Relaxed point defects in Pt2Te (P63/mmc)

Each is one defect in a periodic cell, named by the atoms that it adds and removes. Nearby atoms may have rearranged, and its site needn't be the most stable one. Unless it was free, the lattice is the bulk crystal's, which may come from another functional.

One interstitial S atom (Pt48STe24), relaxed in r2SCAN with the lattice free:
73
Lattice="-0.0234 -0.0526 8.9002 0.0494 13.5695 -0.0824 -11.8553 6.7418 -0.0099" pbc="T T T"
Pt -7.831 8.996 0.686
Pt -3.837 8.973 0.656
Pt -2.008 12.335 0.666
Pt -9.845 12.489 0.674
Pt -5.884 12.472 0.674
Pt -11.811 15.713 0.725
Pt -7.872 15.773 0.702
Pt -3.955 15.818 0.691
Pt -9.798 19.091 0.669
Pt -0.041 2.258 0.756
Pt -5.901 5.58 0.782
Pt -1.967 5.653 0.754
Te -9.835 10.159 1.867
Te -5.763 10.165 1.917
Te -0.046 13.463 1.903
Te -2.051 3.361 2.206
Te -7.854 6.739 2.213
Te -3.969 6.751 2.244
Te -11.826 13.463 2.228
Te -7.877 13.499 2.233
Te -3.883 13.544 2.177
Te -9.843 16.85 2.212
Te -5.927 16.905 2.176
Te -1.938 10.1 2.256
Pt -7.386 9.028 3.561
Pt -5.786 12.413 3.586
Pt -1.937 12.388 3.643
Pt -3.953 15.77 3.647
Pt -9.916 19.13 3.56
Pt -0.344 2.008 3.669
Pt -5.947 5.606 3.733
Pt -2.045 5.613 3.661
Pt -3.93 8.998 3.68
Pt -9.844 12.322 3.7
Pt -11.825 15.729 3.67
Pt -7.88 15.761 3.668
Pt -9.751 9.688 4.494
S -10.468 7.549 4.727
Pt -0.114 4.457 5.101
Pt -7.679 11.3 5.078
Pt -3.905 11.262 5.146
Pt -5.907 14.632 5.146
Pt -7.941 4.498 5.206
Pt -3.967 4.471 5.2
Pt -1.953 7.856 5.167
Pt 0.006 11.273 5.161
Pt -9.844 14.622 5.154
Pt -2.084 14.566 5.23
Pt -5.821 7.82 5.273
Te -11.83 13.435 6.521
Te -5.947 3.347 6.617
Te -5.891 10.119 6.58
Te -1.949 10.102 6.636
Te -7.872 13.499 6.619
Te -9.842 16.892 6.564
Te -1.99 3.338 6.665
Te -3.887 6.694 6.691
Te -3.994 13.487 6.669
Te -7.885 6.68 6.868
Te -0.048 13.453 6.853
Te -9.879 10.056 7.067
Pt -5.883 7.767 8.148
Pt -1.899 7.804 8.098
Pt -3.96 11.2 8.077
Pt 0.012 11.16 8.123
Pt -7.856 11.269 8.101
Pt -9.867 14.638 8.066
Pt -2.018 14.63 8.114
Pt -5.935 14.671 8.082
Pt -7.838 17.967 8.095
Pt -3.967 4.437 8.157
Pt -0.047 4.509 8.159
Pt -9.912 7.741 8.2
